Relaxed structures from a DFT study of these cases:
- tricarbonyl(cycloheptatriene)molybdenum adsorbed on a full inhibitor layer of butanal (bound by butanal → C4H7O* + ½ H2; 5.6 per nm²) on bare TiN(100)
- the reaction [C4H7O]* + Mo(cht)(CO)3 → [C4H7O]Mo(cht)(CO)2* + CO (Mo(cht)(CO)3 = tricarbonyl(cycloheptatriene)molybdenum) at a full inhibitor layer of butanal (bound by butanal → C4H7O* + ½ H2; 5.6 per nm²) on bare TiN(100)
- the reaction Mo(cht)(CO)3 → C10H7MoO3* + H* (by C-H scission, on the surface's metal atoms; Mo(cht)(CO)3 = tricarbonyl(cycloheptatriene)molybdenum) at a full inhibitor layer of butanal (bound by butanal → C4H7O* + ½ H2; 5.6 per nm²) on bare TiN(100)
- tricarbonyl(cycloheptatriene)molybdenum adsorbed on a full inhibitor layer of butanal (bound by butanal → C4H7O* + ½ H2; 5.6 per nm²), less one molecule per cell, on bare TiN(100)
- the reaction [C4H7O]* + Mo(cht)(CO)3 → [C4H7O]Mo(cht)(CO)2* + CO (Mo(cht)(CO)3 = tricarbonyl(cycloheptatriene)molybdenum) at a full inhibitor layer of butanal (bound by butanal → C4H7O* + ½ H2; 5.6 per nm²), less one molecule per cell, on bare TiN(100)

They can include metastable forms and reference structures, such as a clean host or a free molecule. Learned potentials proposed many of the starting structures, and made any amorphous part.

A slab (C50H78MoN80O13Ti80), relaxed in r2SCAN+rVV10 with the first 80 atoms held:
302
Lattice="13.3585 0 0 0 13.3585 0 0 0 30" pbc="T T F"
N 0 0 6
N 6.679 0 6
Ti 4.676 0.668 6
Ti 11.355 0.668 6
N 2.672 1.336 6
N 9.351 1.336 6
Ti 0.668 2.004 6
Ti 7.347 2.004 6
N 5.343 2.672 6
N 12.023 2.672 6
Ti 3.34 3.34 6
Ti 10.019 3.34 6
N 1.336 4.008 6
N 8.015 4.008 6
Ti 6.011 4.676 6
Ti 12.691 4.676 6
N 4.008 5.343 6
N 10.687 5.343 6
Ti 2.004 6.011 6
Ti 8.683 6.011 6
N 0 6.679 6
N 6.679 6.679 6
Ti 4.676 7.347 6
Ti 11.355 7.347 6
N 2.672 8.015 6
N 9.351 8.015 6
Ti 0.668 8.683 6
Ti 7.347 8.683 6
N 5.343 9.351 6
N 12.023 9.351 6
Ti 3.34 10.019 6
Ti 10.019 10.019 6
N 1.336 10.687 6
N 8.015 10.687 6
Ti 6.011 11.355 6
Ti 12.691 11.355 6
N 4.008 12.023 6
N 10.687 12.023 6
Ti 2.004 12.691 6
Ti 8.683 12.691 6
Ti 0 0 8.112
Ti 6.679 0 8.112
N 4.676 0.668 8.112
N 11.355 0.668 8.112
Ti 2.672 1.336 8.112
Ti 9.351 1.336 8.112
N 0.668 2.004 8.112
N 7.347 2.004 8.112
Ti 5.343 2.672 8.112
Ti 12.023 2.672 8.112
N 3.34 3.34 8.112
N 10.019 3.34 8.112
Ti 1.336 4.008 8.112
Ti 8.015 4.008 8.112
N 6.011 4.676 8.112
N 12.691 4.676 8.112
Ti 4.008 5.343 8.112
Ti 10.687 5.343 8.112
N 2.004 6.011 8.112
N 8.683 6.011 8.112
Ti 0 6.679 8.112
Ti 6.679 6.679 8.112
N 4.676 7.347 8.112
N 11.355 7.347 8.112
Ti 2.672 8.015 8.112
Ti 9.351 8.015 8.112
N 0.668 8.683 8.112
N 7.347 8.683 8.112
Ti 5.343 9.351 8.112
Ti 12.023 9.351 8.112
N 3.34 10.019 8.112
N 10.019 10.019 8.112
Ti 1.336 10.687 8.112
Ti 8.015 10.687 8.112
N 6.011 11.355 8.112
N 12.691 11.355 8.112
Ti 4.008 12.023 8.112
Ti 10.687 12.023 8.112
N 2.004 12.691 8.112
N 8.683 12.691 8.112
Ti 4.666 0.649 10.223
Ti 11.37 0.658 10.221
N 2.674 1.342 10.23
N 9.353 1.33 10.24
Ti 0.669 1.988 10.222
Ti 7.349 2.024 10.213
N 5.338 2.665 10.239
N 12.022 2.676 10.225
Ti 3.347 3.366 10.216
Ti 10.003 3.352 10.208
N 1.328 4.006 10.249
Ti 6.014 4.666 10.235
Ti 12.679 4.711 10.21
Ti 2.014 6.007 10.238
Ti 8.708 6.005 10.229
Ti 4.674 7.346 10.234
Ti 11.354 7.355 10.229
Ti 0.64 8.67 10.226
Ti 7.356 8.712 10.232
Ti 3.373 10.037 10.219
Ti 10.03 9.997 10.229
N 1.338 10.678 10.236
Ti 6.003 11.33 10.219
Ti 12.687 11.362 10.228
N 10.683 12.016 10.235
Ti 1.993 12.691 10.222
Ti 8.677 12.67 10.219
N 6.678 13.356 10.233
N 8.013 4.012 10.266
N 4.012 5.349 10.272
N 10.688 5.35 10.262
N 0.003 6.684 10.271
N 6.689 6.683 10.261
N 2.669 8.024 10.259
N 9.349 8.012 10.275
N 5.348 9.342 10.27
N 12.023 9.353 10.273
N 8.019 10.688 10.27
N 4.007 12.026 10.264
N 0.002 13.356 10.267
Ti 6.669 0.001 12.205
Ti 2.664 1.332 12.209
Ti 12.034 2.65 12.195
N 12.68 4.657 12.243
Ti 1.329 10.698 12.211
Ti 10.697 12.042 12.219
N 4.671 0.674 12.325
N 11.354 0.672 12.343
Ti 9.338 1.331 12.293
N 0.667 2.005 12.332
N 7.326 1.978 12.291
Ti 5.339 2.679 12.301
N 3.309 3.328 12.288
N 10.046 3.329 12.259
Ti 1.331 4.021 12.305
N 6.043 4.675 12.319
N 2.034 6.018 12.324
N 8.678 5.985 12.293
Ti 6.675 6.668 12.266
N 4.678 7.325 12.318
N 11.36 7.353 12.316
Ti 2.688 8.012 12.288
N 0.674 8.697 12.339
N 7.335 8.693 12.29
N 3.328 10.038 12.265
N 10.026 10.035 12.307
N 6.009 11.365 12.318
N 12.695 11.366 12.32
N 2 12.693 12.315
N 8.686 12.705 12.315
Ti 8.023 3.987 12.437
Ti 13.343 6.698 12.437
Ti 4.005 5.334 12.469
Ti 10.695 5.317 12.541
Ti 9.373 8.02 12.482
Ti 5.353 9.366 12.488
Ti 8.019 10.706 12.542
Ti 0.007 0.012 12.594
Ti 12.033 9.363 12.593
Ti 4.001 12.039 12.555
O 0.123 6.361 14.319
O 9.107 7.945 14.311
O 5.062 9.193 14.333
O 0.043 0.019 14.418
O 8.24 3.569 14.352
O 4.197 4.971 14.371
O 10.743 5.243 14.361
O 11.972 9.377 14.412
O 7.975 10.815 14.374
O 3.948 12.08 14.387
H 7.995 0.891 14.72
H 3.735 2.333 14.698
C 9.14 2.679 14.699
H 12.91 3.79 14.721
H 2.632 10.045 14.709
C 8.986 1.325 14.795
C 4.751 2.68 14.847
C 5.019 4.014 14.754
C 0.903 5.401 14.761
H 10.131 3.088 14.916
C 0.583 4.084 14.897
H 6.026 4.335 15.031
H 1.914 5.705 15.046
C 4.066 8.56 14.953
H 10.01 12.819 15.02
H 5.677 0.77 15.121
H 7.97 5.674 15.122
C 8.026 7.783 15.066
C 2.816 9.053 15.11
H 11.03 0.874 15.223
H 1.478 2.178 15.333
C 10.037 0.474 15.444
C 7.493 6.601 15.43
H 4.343 7.6 15.387
H 7.58 8.709 15.423
H 6.519 11.828 15.409
H 6.697 2.168 15.489
H 0.945 8.073 15.476
C 7.422 11.22 15.513
C 5.689 1.769 15.578
C 10.709 5.595 15.643
C 11.439 9.584 15.615
C 3.527 12.372 15.614
C 1.453 3.199 15.735
H 2.471 3.586 15.707
H 10.84 10.495 15.698
H 2.773 13.163 15.671
C 13.3 13.3 15.743
H 10.338 6.603 15.82
H 0.11 11.231 15.873
C 1.776 8.506 16.041
H 13.168 0.901 16.24
H 5.544 6.051 16.196
H 11.467 3.803 16.425
C 13.342 12.155 16.431
C 6.465 6.544 16.52
H 12.207 7.867 16.515
C 11.093 4.798 16.649
H 2.759 6.644 16.621
H 1.333 9.365 16.561
H 4.675 10.936 16.598
C 11.611 8.765 16.658
H 8.783 10.227 16.731
C 7.908 10.872 16.713
C 3.957 11.744 16.716
H 6.189 7.564 16.805
C 9.826 0.385 16.955
C 5.347 1.638 17.063
C 2.286 7.513 17.078
H 8.795 0.105 17.177
H 4.299 1.366 17.213
C 0.992 3.171 17.194
H 13.337 2.777 17.3
H 10.02 1.356 17.421
H 10.483 12.996 17.405
H 5.966 0.866 17.529
O 3.874 4.583 17.455
H 7.259 4.764 17.477
H 5.528 2.588 17.569
H 0.994 4.183 17.604
C 7.014 5.799 17.739
H 1.463 7.151 17.7
H 3.03 7.977 17.733
H 1.66 2.553 17.801
H 6.455 11.917 17.86
C 13.172 12.039 17.91
C 10.996 8.99 18.001
C 7.298 11.238 18.022
H 2.637 12.764 18.026
C 11.063 5.196 18.086
H 7.932 6.271 18.1
H 10.126 8.327 18.126
H 10.598 10.009 18.062
H 12.242 11.492 18.11
C 3.489 12.078 18.094
H 10.546 6.155 18.187
H 6.064 9.463 18.246
H 0.6 11.388 18.304
H 12.344 0.638 18.394
H 2.364 10.241 18.4
H 0.736 0.54 18.547
H 12.085 5.355 18.453
C 3.749 4.633 18.599
H 6.288 5.784 18.556
H 8.027 11.783 18.635
H 4.276 12.621 18.638
H 9.367 3.961 18.654
C 13.166 13.343 18.695
C 6.837 10.001 18.799
H 10.935 3.194 18.914
C 3.12 10.839 18.911
C 10.396 4.144 18.972
H 7.671 9.31 18.95
H 12.336 7.7 19.119
C 11.973 8.729 19.146
H 12.844 9.383 19.076
H 3.989 10.199 19.062
H 5.244 1.486 19.725
H 2.883 1.697 19.807
H 6.434 10.265 19.778
H 13.057 13.143 19.762
H 2.733 11.113 19.895
H 6.439 3.52 19.995
H 10.386 4.456 20.019
H 11.5 8.891 20.117
O 0.686 5.816 20.238
C 1.747 5.372 20.355
C 4.089 6.583 20.504
O 4.349 7.707 20.454
C 4.931 2.005 20.629
C 3.439 2.215 20.581
Mo 3.578 4.681 20.566
C 5.638 3.336 20.701
H 5.207 1.369 21.48
H 1.633 2.633 21.599
C 2.709 2.769 21.613
C 5.534 4.203 21.77
H 6.274 4.992 21.855
C 3.2 3.644 22.641
C 4.45 4.28 22.71
H 2.478 3.944 23.391
H 4.565 5.005 23.507

A slab (C50H78MoN80O13Ti80), relaxed in r2SCAN+rVV10 with the first 80 atoms held:
302
Lattice="13.3585 0 0 0 13.3585 0 0 0 30" pbc="T T F"
N 0 0 6
N 6.679 0 6
Ti 4.676 0.668 6
Ti 11.355 0.668 6
N 2.672 1.336 6
N 9.351 1.336 6
Ti 0.668 2.004 6
Ti 7.347 2.004 6
N 5.343 2.672 6
N 12.023 2.672 6
Ti 3.34 3.34 6
Ti 10.019 3.34 6
N 1.336 4.008 6
N 8.015 4.008 6
Ti 6.011 4.676 6
Ti 12.691 4.676 6
N 4.008 5.343 6
N 10.687 5.343 6
Ti 2.004 6.011 6
Ti 8.683 6.011 6
N 0 6.679 6
N 6.679 6.679 6
Ti 4.676 7.347 6
Ti 11.355 7.347 6
N 2.672 8.015 6
N 9.351 8.015 6
Ti 0.668 8.683 6
Ti 7.347 8.683 6
N 5.343 9.351 6
N 12.023 9.351 6
Ti 3.34 10.019 6
Ti 10.019 10.019 6
N 1.336 10.687 6
N 8.015 10.687 6
Ti 6.011 11.355 6
Ti 12.691 11.355 6
N 4.008 12.023 6
N 10.687 12.023 6
Ti 2.004 12.691 6
Ti 8.683 12.691 6
Ti 0 0 8.112
Ti 6.679 0 8.112
N 4.676 0.668 8.112
N 11.355 0.668 8.112
Ti 2.672 1.336 8.112
Ti 9.351 1.336 8.112
N 0.668 2.004 8.112
N 7.347 2.004 8.112
Ti 5.343 2.672 8.112
Ti 12.023 2.672 8.112
N 3.34 3.34 8.112
N 10.019 3.34 8.112
Ti 1.336 4.008 8.112
Ti 8.015 4.008 8.112
N 6.011 4.676 8.112
N 12.691 4.676 8.112
Ti 4.008 5.343 8.112
Ti 10.687 5.343 8.112
N 2.004 6.011 8.112
N 8.683 6.011 8.112
Ti 0 6.679 8.112
Ti 6.679 6.679 8.112
N 4.676 7.347 8.112
N 11.355 7.347 8.112
Ti 2.672 8.015 8.112
Ti 9.351 8.015 8.112
N 0.668 8.683 8.112
N 7.347 8.683 8.112
Ti 5.343 9.351 8.112
Ti 12.023 9.351 8.112
N 3.34 10.019 8.112
N 10.019 10.019 8.112
Ti 1.336 10.687 8.112
Ti 8.015 10.687 8.112
N 6.011 11.355 8.112
N 12.691 11.355 8.112
Ti 4.008 12.023 8.112
Ti 10.687 12.023 8.112
N 2.004 12.691 8.112
N 8.683 12.691 8.112
Ti 4.666 0.649 10.223
Ti 11.371 0.658 10.221
N 2.674 1.342 10.229
N 9.353 1.33 10.24
Ti 0.669 1.988 10.222
Ti 7.349 2.024 10.213
N 5.338 2.665 10.238
N 12.022 2.676 10.225
Ti 3.347 3.366 10.216
Ti 10.003 3.352 10.208
N 1.328 4.006 10.249
Ti 6.013 4.666 10.235
Ti 12.679 4.711 10.21
Ti 2.014 6.007 10.238
Ti 8.708 6.005 10.229
Ti 4.674 7.346 10.234
Ti 11.354 7.355 10.228
Ti 0.64 8.67 10.226
Ti 7.356 8.712 10.232
Ti 3.373 10.037 10.219
Ti 10.03 9.997 10.229
N 1.338 10.678 10.235
Ti 6.003 11.33 10.219
Ti 12.687 11.362 10.228
N 10.683 12.017 10.235
Ti 1.993 12.691 10.222
Ti 8.677 12.67 10.219
N 6.678 13.356 10.233
N 8.012 4.012 10.266
N 4.012 5.349 10.272
N 10.688 5.35 10.262
N 0.003 6.685 10.271
N 6.69 6.683 10.261
N 2.669 8.024 10.259
N 9.349 8.012 10.275
N 5.348 9.342 10.27
N 12.023 9.353 10.273
N 8.019 10.688 10.27
N 4.007 12.026 10.264
N 0.002 13.356 10.267
Ti 6.669 0.001 12.205
Ti 2.663 1.332 12.209
Ti 12.034 2.65 12.195
N 12.68 4.657 12.244
Ti 1.329 10.698 12.21
Ti 10.697 12.042 12.218
N 4.671 0.674 12.325
N 11.354 0.672 12.343
Ti 9.338 1.331 12.293
N 0.667 2.006 12.332
N 7.326 1.978 12.291
Ti 5.339 2.679 12.301
N 3.309 3.329 12.288
N 10.046 3.329 12.259
Ti 1.332 4.021 12.305
N 6.043 4.675 12.32
N 2.034 6.018 12.324
N 8.678 5.985 12.292
Ti 6.675 6.669 12.267
N 4.678 7.326 12.318
N 11.36 7.353 12.316
Ti 2.688 8.012 12.287
N 0.674 8.697 12.338
N 7.335 8.692 12.291
N 3.328 10.038 12.265
N 10.026 10.035 12.307
N 6.009 11.365 12.319
N 12.695 11.366 12.32
N 2 12.693 12.315
N 8.686 12.705 12.315
Ti 8.023 3.987 12.436
Ti 13.343 6.698 12.437
Ti 4.005 5.335 12.468
Ti 10.695 5.317 12.541
Ti 9.373 8.02 12.481
Ti 5.353 9.366 12.488
Ti 8.019 10.706 12.542
Ti 0.007 0.012 12.595
Ti 12.033 9.363 12.592
Ti 4.001 12.039 12.555
O 0.122 6.362 14.319
O 9.111 7.946 14.311
O 5.063 9.193 14.333
O 0.043 0.019 14.418
O 8.239 3.569 14.351
O 4.196 4.973 14.372
O 10.743 5.241 14.36
O 11.972 9.379 14.411
O 7.975 10.816 14.374
O 3.947 12.079 14.387
H 7.993 0.892 14.72
H 3.734 2.335 14.696
C 9.139 2.679 14.698
H 12.912 3.791 14.723
H 2.632 10.044 14.708
C 8.983 1.324 14.795
C 4.751 2.682 14.848
C 5.018 4.015 14.755
C 0.904 5.403 14.761
H 10.131 3.087 14.914
C 0.585 4.087 14.899
H 6.025 4.337 15.031
H 1.915 5.708 15.045
C 4.067 8.561 14.954
H 10.002 12.816 15.021
H 5.676 0.772 15.12
H 7.966 5.675 15.115
C 8.033 7.785 15.069
C 2.817 9.054 15.111
H 11.027 0.869 15.219
H 1.481 2.182 15.338
C 10.034 0.472 15.443
C 7.495 6.603 15.428
H 4.344 7.602 15.39
H 7.593 8.711 15.434
H 6.506 11.815 15.405
H 6.696 2.168 15.49
H 0.945 8.074 15.479
C 7.417 11.219 15.512
C 5.687 1.77 15.578
C 10.706 5.59 15.642
C 11.443 9.584 15.616
C 3.524 12.374 15.612
C 1.455 3.203 15.739
H 2.473 3.591 15.712
H 10.849 10.498 15.703
H 2.772 13.166 15.668
C 13.298 13.302 15.744
H 10.333 6.597 15.822
H 0.114 11.234 15.877
C 1.777 8.507 16.043
H 13.163 0.904 16.239
H 5.547 6.056 16.195
H 11.466 3.798 16.423
C 13.343 12.158 16.434
C 6.468 6.546 16.519
H 12.203 7.858 16.507
C 11.089 4.792 16.648
H 2.759 6.645 16.625
H 1.335 9.368 16.562
H 4.668 10.936 16.599
C 11.613 8.759 16.655
H 8.79 10.247 16.734
C 7.907 10.881 16.713
C 3.952 11.746 16.716
H 6.194 7.567 16.804
C 9.825 0.387 16.955
C 5.346 1.638 17.063
C 2.288 7.516 17.081
H 8.794 0.111 17.18
H 4.297 1.369 17.212
C 0.992 3.176 17.197
H 13.337 2.782 17.302
H 10.024 1.357 17.418
H 10.481 12.996 17.405
H 5.962 0.863 17.528
O 3.876 4.588 17.464
H 7.254 4.764 17.476
H 5.529 2.587 17.57
H 0.993 4.189 17.607
C 7.016 5.8 17.737
H 1.466 7.156 17.706
H 3.034 7.98 17.733
H 1.659 2.559 17.806
H 6.443 11.914 17.857
C 13.172 12.044 17.913
C 11.004 8.983 18.001
C 7.292 11.243 18.021
H 2.63 12.766 18.024
C 11.054 5.187 18.085
H 7.937 6.268 18.095
H 10.135 8.32 18.131
H 10.608 10.002 18.065
H 12.242 11.495 18.113
C 3.484 12.083 18.093
H 10.536 6.145 18.185
H 6.073 9.458 18.25
H 0.601 11.395 18.308
H 12.34 0.643 18.393
H 2.364 10.244 18.407
H 0.732 0.547 18.549
H 12.075 5.348 18.455
C 3.739 4.626 18.607
H 6.291 5.79 18.556
H 8.016 11.797 18.634
H 4.27 12.631 18.635
H 9.358 3.953 18.651
C 13.162 13.349 18.696
C 6.843 10.004 18.8
H 10.925 3.184 18.908
C 3.12 10.846 18.914
C 10.387 4.134 18.969
H 7.683 9.32 18.951
H 12.349 7.691 19.11
C 11.989 8.72 19.14
H 12.86 9.374 19.064
H 3.991 10.207 19.064
H 5.315 1.508 19.728
H 2.95 1.671 19.757
H 6.439 10.266 19.78
H 13.051 13.15 19.763
H 2.736 11.12 19.899
H 6.452 3.572 20.038
H 10.378 4.443 20.016
H 11.523 8.883 20.115
O 0.65 5.762 20.258
C 1.715 5.329 20.37
C 4.048 6.567 20.51
O 4.293 7.694 20.462
C 4.972 2.011 20.629
C 3.477 2.186 20.553
Mo 3.556 4.659 20.572
C 5.643 3.359 20.728
H 5.246 1.376 21.481
H 1.64 2.549 21.537
C 2.712 2.708 21.576
C 5.496 4.211 21.804
H 6.215 5.016 21.913
C 3.162 3.582 22.623
C 4.395 4.247 22.725
H 2.418 3.855 23.363
H 4.477 4.964 23.533

A slab (C50H78MoN80O13Ti80), relaxed in r2SCAN+rVV10 with the first 80 atoms held:
302
Lattice="13.3585 0 0 0 13.3585 0 0 0 30" pbc="T T F"
N 0 0 6
N 6.679 0 6
Ti 4.676 0.668 6
Ti 11.355 0.668 6
N 2.672 1.336 6
N 9.351 1.336 6
Ti 0.668 2.004 6
Ti 7.347 2.004 6
N 5.343 2.672 6
N 12.023 2.672 6
Ti 3.34 3.34 6
Ti 10.019 3.34 6
N 1.336 4.008 6
N 8.015 4.008 6
Ti 6.011 4.676 6
Ti 12.691 4.676 6
N 4.008 5.343 6
N 10.687 5.343 6
Ti 2.004 6.011 6
Ti 8.683 6.011 6
N 0 6.679 6
N 6.679 6.679 6
Ti 4.676 7.347 6
Ti 11.355 7.347 6
N 2.672 8.015 6
N 9.351 8.015 6
Ti 0.668 8.683 6
Ti 7.347 8.683 6
N 5.343 9.351 6
N 12.023 9.351 6
Ti 3.34 10.019 6
Ti 10.019 10.019 6
N 1.336 10.687 6
N 8.015 10.687 6
Ti 6.011 11.355 6
Ti 12.691 11.355 6
N 4.008 12.023 6
N 10.687 12.023 6
Ti 2.004 12.691 6
Ti 8.683 12.691 6
Ti 0 0 8.112
Ti 6.679 0 8.112
N 4.676 0.668 8.112
N 11.355 0.668 8.112
Ti 2.672 1.336 8.112
Ti 9.351 1.336 8.112
N 0.668 2.004 8.112
N 7.347 2.004 8.112
Ti 5.343 2.672 8.112
Ti 12.023 2.672 8.112
N 3.34 3.34 8.112
N 10.019 3.34 8.112
Ti 1.336 4.008 8.112
Ti 8.015 4.008 8.112
N 6.011 4.676 8.112
N 12.691 4.676 8.112
Ti 4.008 5.343 8.112
Ti 10.687 5.343 8.112
N 2.004 6.011 8.112
N 8.683 6.011 8.112
Ti 0 6.679 8.112
Ti 6.679 6.679 8.112
N 4.676 7.347 8.112
N 11.355 7.347 8.112
Ti 2.672 8.015 8.112
Ti 9.351 8.015 8.112
N 0.668 8.683 8.112
N 7.347 8.683 8.112
Ti 5.343 9.351 8.112
Ti 12.023 9.351 8.112
N 3.34 10.019 8.112
N 10.019 10.019 8.112
Ti 1.336 10.687 8.112
Ti 8.015 10.687 8.112
N 6.011 11.355 8.112
N 12.691 11.355 8.112
Ti 4.008 12.023 8.112
Ti 10.687 12.023 8.112
N 2.004 12.691 8.112
N 8.683 12.691 8.112
Ti 4.652 0.651 10.223
Ti 11.365 0.664 10.237
N 2.674 1.342 10.225
N 9.358 1.333 10.237
Ti 0.682 1.983 10.24
Ti 7.365 2.023 10.204
N 5.342 2.664 10.233
N 12.029 2.679 10.238
Ti 3.339 3.353 10.227
Ti 10.009 3.358 10.21
Ti 6.01 4.668 10.214
Ti 12.688 4.719 10.226
Ti 2.003 5.99 10.224
Ti 8.722 6.016 10.226
N 6.691 6.683 10.241
Ti 4.676 7.353 10.207
N 2.663 8.02 10.237
Ti 0.623 8.655 10.216
Ti 7.359 8.714 10.227
Ti 3.369 10.042 10.208
Ti 10.02 9.985 10.244
N 1.334 10.678 10.241
Ti 6.005 11.322 10.211
Ti 12.684 11.366 10.238
N 10.685 12.013 10.244
Ti 1.991 12.704 10.223
Ti 8.688 12.669 10.215
N 6.676 13.356 10.232
N 13.356 -0.001 10.281
N 1.327 3.999 10.256
N 8.016 4.019 10.261
N 4.008 5.345 10.257
N 10.694 5.349 10.272
N 0 6.68 10.279
Ti 11.35 7.347 10.255
N 9.35 8.012 10.284
N 5.347 9.343 10.262
N 12.016 9.352 10.283
N 8.02 10.688 10.273
N 4.006 12.024 10.256
Ti 6.67 0.009 12.198
Ti 5.355 2.689 12.25
Ti 12.029 2.656 12.214
Ti 6.666 6.667 12.208
Ti 2.679 8.01 12.207
Ti 1.327 10.704 12.219
Ti 10.695 12.044 12.233
N 4.698 0.666 12.331
Ti 2.68 1.309 12.273
Ti 9.343 1.331 12.296
N 0.663 2.003 12.327
N 7.327 1.988 12.267
N 3.336 3.331 12.298
N 10.047 3.334 12.254
Ti 1.342 3.999 12.318
N 6.034 4.679 12.301
N 12.7 4.664 12.303
N 2.022 6.013 12.326
N 8.672 6.001 12.312
N 4.672 7.339 12.281
N 11.352 7.35 12.327
N 0.688 8.695 12.312
N 7.339 8.679 12.294
N 3.321 10 12.281
N 10.004 10.032 12.338
N 5.997 11.36 12.29
N 12.698 11.374 12.335
N 1.991 12.679 12.292
N 8.684 12.71 12.304
N 11.353 0.676 12.384
Ti 8.015 4.01 12.43
Ti 13.357 0.04 12.539
Ti 3.997 5.344 12.468
Ti 5.332 9.33 12.535
Ti 12.037 9.349 12.531
Ti 8.007 10.716 12.526
Ti 4.012 12.019 12.465
Ti 10.714 5.323 12.558
Ti 0.027 6.68 12.581
Ti 9.317 8.014 12.591
O 8.237 3.623 14.309
O 4.212 5.23 14.316
O 5.284 9.124 14.342
O 3.797 11.898 14.315
O 2.805 1.185 14.42
H 4.448 2.658 14.422
O 10.77 5.187 14.382
O 0.095 6.732 14.383
O 9.105 7.987 14.419
O 12.061 9.523 14.369
O 7.818 10.979 14.369
O 0.126 0.146 14.525
H 7.809 0.993 14.562
O 1.196 3.84 14.575
C 8.818 1.341 14.743
C 9.065 2.683 14.685
H 1.797 11.603 14.701
H 5.902 11.646 14.703
H 10.059 3.032 14.979
C 2.817 11.364 15.04
C 5.138 3.198 15.067
C 5.02 4.536 15.093
H 3.176 7.808 15.107
H 11.959 11.44 15.106
C 6.877 11.501 15.163
C 11.742 10.388 15.329
H 10.71 0.611 15.437
C 5.167 8.35 15.425
H 9.446 12.755 15.363
C 2.575 1.459 15.531
C 9.647 0.443 15.613
H 6.552 1.686 15.563
C 1.242 3.254 15.6
C 10.543 5.56 15.637
C 8.74 8.508 15.588
H 8.871 9.583 15.649
H 10.245 6.597 15.743
C 13.304 7.039 15.668
C 13.27 0.475 15.76
H 5.613 5.139 15.783
C 4.045 7.705 15.757
H 12.582 7.828 15.85
H 12.381 1.085 15.954
H 6.07 8.304 16.025
C 5.891 2.389 16.067
C 3.016 10.628 16.139
H 1.316 5.652 16.368
H 4.042 10.443 16.437
C 11.196 10.007 16.489
C 7.046 11.809 16.456
H 5.168 1.743 16.574
H 7.491 3.743 16.597
H 10.998 3.753 16.629
H 3.547 5.858 16.631
H 8.103 6.755 16.574
C 8.261 7.83 16.643
H 11.006 8.949 16.629
H 1.467 12.71 16.556
C 10.661 4.782 16.723
C 0.613 6.426 16.651
H 1.798 8.961 16.676
H 5.05 12.491 16.736
H 0.979 10.493 16.762
H 8.006 11.632 16.925
C 0.65 13.355 16.868
C 3.834 6.862 16.967
C 1.94 10.01 16.966
C 9.279 0.732 17.072
Mo 1.608 2.128 17.124
C 6.691 3.184 17.085
H 8.197 0.713 17.183
C 5.971 12.383 17.319
H 9.615 1.734 17.352
H 4.084 3.392 17.381
H 9.578 11.007 17.373
H 11.041 11.935 17.356
H 5.911 6.458 17.495
H 2.95 7.241 17.487
C 10.659 10.928 17.523
H 6.257 0.035 17.642
H 6.071 3.898 17.632
H 9.695 0.014 17.775
H 7.145 2.52 17.822
H 12.943 11.828 17.829
C 7.864 8.547 17.903
H 6.8 8.805 17.86
H 8.376 9.51 17.942
H 4.184 1.017 17.986
H 9.975 6.316 17.99
C 4.974 6.764 17.964
H 13.097 8.739 18.009
C 0.021 2.872 18.14
C 3.398 3.02 18.126
H 2.346 4.829 18.092
C 10.393 5.313 18.093
C 0.416 6.682 18.109
H 11.801 7.561 18.111
C 0.002 12.794 18.128
H 11.645 0.786 18.186
H 5.358 10.553 18.32
C 3.473 1.643 18.511
H 8.462 4.407 18.509
H 5.154 7.721 18.457
C 12.805 7.792 18.463
C 2.282 10.059 18.454
C 2.377 3.868 18.594
H 11.332 5.426 18.64
H 0.073 5.749 18.571
H 1.384 6.886 18.589
C 5.719 11.55 18.576
O 12.526 3.37 18.724
H 4.736 6.032 18.74
H 3.169 9.454 18.659
H 2.51 11.079 18.772
H 0.798 12.544 18.829
C 12.308 0.248 18.861
C 9.461 4.45 18.939
H 9.839 3.428 19.018
C 10.88 10.477 18.964
H 10.532 9.452 19.099
H 1.466 9.682 19.073
H 7.645 6.793 19.169
C 8.105 7.783 19.2
H 11.935 10.504 19.245
H 6.643 11.429 19.15
H 4.98 12.023 19.228
H 2.694 13.272 19.349
C 2.597 0.994 19.36
H 9.168 7.642 19.401
H 12.764 0.974 19.53
H 12.754 7.931 19.546
H 11.688 12.951 19.475
H 10.324 11.109 19.66
C 1.909 3.992 20.032
H 9.377 4.851 19.952
H 7.676 8.324 20.046
H 1.054 4.673 20.071
C 1.818 1.504 20.475
H 2.711 4.535 20.556
C 1.559 2.774 20.812
H 1.431 0.729 21.13
H 0.991 2.952 21.72
